Relaxed structures: Fm-3m Na2Te(111) on Immm CsS(010)

2 cells of Na2Te(111) on 1 of CsS(010), with [10-1] along [100]; the film is strained by +0.5% and +0.4% in the plane and −0.2% along its normal. The learned potential PET-MAD placed the film on the substrate, for up to three pairs of terminations. DFT then relaxed up to 6 Å on each side of the interface, with the rest of the substrate held and the rest of the film rigid, and the same atoms of each slab alone.

The interface (10 Cs, 20 Na, 10 S and 10 Te atoms), relaxed in r2SCAN+rVV10:
50
Lattice="5.1318 0 0 0 8.8855 0 0 0 50.4" pbc="T T F"
S 2.574 4.446 6.571
Cs 0.009 2.439 7.501
Cs 0.008 6.444 7.507
S 2.571 4.436 8.691
S 0.001 8.881 10.082
Cs 2.568 2.075 11.19
Cs 2.572 6.81 11.194
S 0 0 12.199
S 2.566 4.443 13.759
Cs 0 2.35 14.812
Cs 0 6.535 14.812
S 2.566 4.443 15.865
S 0 0 17.425
Cs 2.563 2.082 18.426
Cs 2.567 6.806 18.424
S 5.131 0.005 19.54
S 2.661 4.422 20.934
Cs 0.05 6.537 22.11
Cs 5.108 2.392 22.176
S 2.512 4.497 23.037
Na 4.014 4.806 25.31
Na 1.565 0.389 25.702
Te 4.128 1.85 26.302
Te 1.446 6.332 26.332
Na 1.521 3.408 27.367
Na 4.051 7.737 27.406
Na 4.071 1.873 29.444
Na 1.484 6.328 29.461
Te 1.494 3.361 30.512
Te 4.06 7.803 30.512
Na 1.494 0.399 31.552
Na 4.06 4.841 31.552
Na 1.494 3.361 33.633
Na 4.06 7.803 33.633
Te 1.494 0.399 34.673
Te 4.06 4.841 34.673
Na 4.06 1.88 35.713
Na 1.494 6.322 35.713
Na 1.494 0.399 37.794
Na 4.06 4.841 37.794
Te 4.06 1.88 38.834
Te 1.494 6.322 38.834
Na 1.491 3.359 39.874
Na 4.057 7.801 39.874
Na 4.07 1.884 41.938
Na 1.504 6.327 41.938
Te 1.501 3.362 43.033
Te 4.067 7.804 43.033
Na 1.5 0.402 43.886
Na 4.066 4.844 43.886

The strained slab of Fm-3m Na2Te(111) alone (20 Na and 10 Te atoms), relaxed in r2SCAN+rVV10:
30
Lattice="5.1318 0 0 0 8.8855 0 0 0 32" pbc="T T F"
Na 1.491 0.411 6.796
Na 4.058 4.85 6.797
Te 4.055 1.888 7.642
Te 1.492 6.33 7.636
Na 1.49 3.37 8.723
Na 4.052 7.812 8.713
Na 4.055 1.885 10.791
Na 1.489 6.327 10.79
Te 1.49 3.367 11.83
Te 4.056 7.809 11.83
Na 1.49 0.405 12.87
Na 4.056 4.848 12.87
Na 1.49 3.367 14.95
Na 4.056 7.809 14.95
Te 1.49 0.405 15.991
Te 4.056 4.848 15.991
Na 4.056 1.886 17.031
Na 1.49 6.329 17.031
Na 1.49 0.405 19.111
Na 4.056 4.848 19.111
Te 4.056 1.886 20.151
Te 1.49 6.329 20.151
Na 1.487 3.365 21.191
Na 4.053 7.808 21.191
Na 4.066 1.891 23.256
Na 1.5 6.333 23.256
Te 1.496 3.368 24.351
Te 4.062 7.811 24.351
Na 1.495 0.408 25.204
Na 4.061 4.85 25.204
